Relaxed structures: Pm-3m NbRh3(100) on I41/a CaZnF4(001)

2 cells of NbRh3(100) on 1 of CaZnF4(001), with [01-1] along [100]; the film is strained by −4.0% and −4.0% in the plane and +3.9% along its normal. The learned potential PET-MAD placed the film on the substrate, for up to three pairs of terminations. DFT then relaxed up to 6 Å on each side of the interface, with the rest of the substrate held and the rest of the film rigid, and the same atoms of each slab alone.

The interface (7 Ca, 28 F, 6 Nb, 18 Rh and 7 Zn atoms), relaxed in r2SCAN+rVV10:
66
Lattice="5.2394 0 0 0 5.2394 0 0 0 43.2" pbc="T T F"
F 1.107 1.304 6.547
F 4.13 3.938 6.548
Zn 5.238 0.001 7.354
Ca 2.618 2.621 7.556
F 3.884 0.942 8.397
F 1.35 4.298 8.399
F 1.386 1.712 9.307
F 3.85 3.537 9.306
Ca 2.618 0.003 10.211
Zn 5.237 2.623 10.267
F 4.291 1.244 11.218
F 0.95 3.996 11.217
F 1.665 1.271 11.983
F 3.575 3.968 11.983
Ca 0 0 12.982
Zn 2.62 2.62 12.982
F 3.968 1.665 13.98
F 1.271 3.575 13.98
F 1.271 0.955 14.713
F 3.968 4.285 14.713
Zn 2.62 0 15.712
Ca 0 2.62 15.712
F 3.575 1.348 16.71
F 1.665 3.891 16.71
F 0.955 1.348 17.444
F 4.285 3.891 17.444
Zn 0 0 18.442
Ca 2.62 2.62 18.442
F 3.891 0.955 19.44
F 1.348 4.285 19.44
F 1.348 1.663 20.195
F 3.883 3.579 20.186
Ca 2.616 0.003 21.183
Zn 5.227 2.611 21.172
F 4.294 1.224 22.136
F 0.882 4.068 22.067
F 3.466 3.803 22.933
F 1.645 1.429 22.976
Ca 0.01 5.229 23.718
Zn 2.606 2.642 24.276
F 0.261 3.068 24.57
F 3.252 0.459 24.652
Nb 0.338 3.01 26.604
Nb 3.037 0.404 26.655
Rh 2.946 3.025 26.78
Rh 0.424 0.39 26.88
Rh 4.302 1.712 28.738
Rh 4.303 4.321 28.742
Rh 1.691 1.714 28.784
Rh 1.689 4.319 28.789
Nb 2.994 0.397 30.73
Nb 0.382 3.018 30.742
Rh 0.372 0.4 30.756
Rh 3.007 3.018 30.753
Rh 1.689 1.708 32.741
Rh 4.309 1.709 32.742
Rh 1.689 4.329 32.742
Rh 4.309 4.328 32.741
Rh 0.38 0.398 34.746
Rh 3 3.017 34.746
Nb 2.999 0.398 34.77
Nb 0.379 3.018 34.77
Rh 1.692 1.707 36.641
Rh 4.311 1.708 36.641
Rh 1.691 4.328 36.641
Rh 4.311 4.327 36.641

The slab of I41/a CaZnF4(001) alone (7 Ca, 28 F and 7 Zn atoms), relaxed in r2SCAN+rVV10:
42
Lattice="5.2394 0 0 0 5.2394 0 0 0 32" pbc="T T F"
F 1.107 1.304 6.835
F 4.13 3.938 6.836
Zn 5.238 0.001 7.642
Ca 2.618 2.621 7.843
F 3.884 0.942 8.684
F 1.35 4.298 8.687
F 1.386 1.712 9.595
F 3.85 3.537 9.594
Ca 2.618 0.003 10.498
Zn 5.237 2.623 10.554
F 4.291 1.244 11.505
F 0.95 3.996 11.505
F 1.665 1.271 12.271
F 3.575 3.968 12.271
Ca 0 0 13.269
Zn 2.62 2.62 13.269
F 3.968 1.665 14.267
F 1.271 3.575 14.267
F 1.271 0.955 15.001
F 3.968 4.285 15.001
Zn 2.62 0 15.999
Ca 0 2.62 15.999
F 3.575 1.348 16.998
F 1.665 3.891 16.998
F 0.955 1.348 17.731
F 4.285 3.891 17.731
Zn 0 0 18.73
Ca 2.62 2.62 18.73
F 3.891 0.955 19.728
F 1.348 4.285 19.728
F 1.379 1.665 20.492
F 3.862 3.573 20.492
Zn 5.238 2.618 21.434
Ca 2.62 5.237 21.503
F 4.338 1.224 22.401
F 0.92 3.993 22.407
F 1.688 1.25 23.321
F 3.57 3.963 23.311
Ca 0.002 5.23 24.156
Zn 2.623 2.614 24.351
F 3.935 1.514 25.16
F 1.328 3.727 25.165

The strained slab of Pm-3m NbRh3(100) alone (6 Nb and 18 Rh atoms), relaxed in r2SCAN+rVV10:
24
Lattice="5.2394 0 0 0 5.2394 0 0 0 23.04" pbc="T T F"
Rh 0.395 0.408 6.579
Nb 3.015 0.407 6.632
Nb 0.394 3.027 6.632
Rh 3.014 3.027 6.579
Rh 1.704 1.717 8.559
Rh 4.324 1.717 8.559
Rh 1.704 4.337 8.559
Rh 4.324 4.337 8.559
Rh 0.394 0.407 10.562
Nb 3.014 0.407 10.579
Nb 0.395 3.027 10.579
Rh 3.014 3.027 10.562
Rh 1.705 1.717 12.558
Rh 4.324 1.717 12.56
Rh 1.704 4.337 12.56
Rh 4.324 4.337 12.558
Rh 0.395 0.406 14.563
Nb 3.014 0.407 14.588
Nb 0.394 3.026 14.588
Rh 3.015 3.026 14.563
Rh 1.707 1.716 16.458
Rh 4.326 1.717 16.459
Rh 1.707 4.336 16.459
Rh 4.327 4.336 16.458

The interface (7 Ca, 28 F, 6 Nb, 18 Rh and 7 Zn atoms), relaxed in r2SCAN+rVV10:
66
Lattice="5.2394 0 0 0 5.2394 0 0 0 44.8" pbc="T T F"
F 1.107 1.304 7.203
F 4.13 3.938 7.204
Zn 5.238 0.001 8.01
Ca 2.618 2.621 8.212
F 3.884 0.942 9.053
F 1.35 4.298 9.055
F 1.386 1.712 9.963
F 3.85 3.537 9.962
Ca 2.618 0.003 10.867
Zn 5.237 2.623 10.923
F 4.291 1.244 11.874
F 0.95 3.996 11.873
F 1.665 1.271 12.639
F 3.575 3.968 12.639
Ca 0 0 13.638
Zn 2.62 2.62 13.638
F 3.968 1.665 14.636
F 1.271 3.575 14.636
F 1.271 0.955 15.37
F 3.968 4.285 15.37
Zn 2.62 0 16.368
Ca 0 2.62 16.368
F 3.575 1.348 17.366
F 1.665 3.891 17.366
F 0.955 1.348 18.1
F 4.285 3.891 18.1
Zn 0 0 19.098
Ca 2.62 2.62 19.098
F 3.891 0.955 20.097
F 1.348 4.285 20.097
F 1.389 1.66 20.859
F 3.852 3.579 20.857
Zn 5.239 2.618 21.768
Ca 2.62 5.238 21.878
F 4.36 1.218 22.733
F 0.885 4.014 22.734
F 1.755 1.239 23.741
F 3.493 3.988 23.736
Ca 0.002 5.235 24.468
Zn 2.625 2.615 24.829
F 4.132 1.632 25.42
F 1.122 3.605 25.419
Rh 1.336 1.295 27.743
Rh 3.963 1.304 27.703
Rh 1.301 3.909 27.703
Rh 3.928 3.917 27.743
Nb 0.012 2.607 29.591
Nb 2.632 5.227 29.561
Rh 2.631 2.607 29.685
Rh 0.012 5.226 29.681
Rh 1.322 1.296 31.645
Rh 3.942 1.297 31.649
Rh 1.321 3.916 31.65
Rh 3.941 3.917 31.645
Nb 0.012 2.608 33.619
Nb 2.632 5.227 33.619
Rh 2.631 2.606 33.651
Rh 0.012 5.225 33.651
Rh 1.321 1.296 35.654
Rh 3.942 1.296 35.654
Rh 1.322 3.916 35.654
Rh 3.941 3.915 35.654
Nb 0.016 2.609 37.646
Rh 2.633 2.607 37.573
Rh 0.013 5.227 37.573
Nb 2.636 5.229 37.646

The strained slab of Pm-3m NbRh3(100) alone (6 Nb and 18 Rh atoms), relaxed in r2SCAN+rVV10:
24
Lattice="5.2394 0 0 0 5.2394 0 0 0 23.04" pbc="T T F"
Rh 1.321 1.292 6.547
Rh 3.941 1.292 6.547
Rh 1.321 3.912 6.547
Rh 3.941 3.912 6.547
Nb 0.011 2.602 8.4
Nb 2.631 5.222 8.4
Rh 2.631 2.602 8.488
Rh 0.011 5.222 8.488
Rh 1.321 1.292 10.46
Rh 3.941 1.292 10.46
Rh 1.321 3.912 10.46
Rh 3.941 3.912 10.46
Nb 0.011 2.603 12.433
Nb 2.631 5.223 12.433
Rh 2.631 2.601 12.465
Rh 0.011 5.221 12.465
Rh 1.32 1.291 14.468
Rh 3.941 1.292 14.468
Rh 1.321 3.912 14.468
Rh 3.94 3.911 14.468
Rh 2.632 2.603 16.387
Rh 0.012 5.223 16.387
Nb 0.015 2.605 16.46
Nb 2.635 5.225 16.46
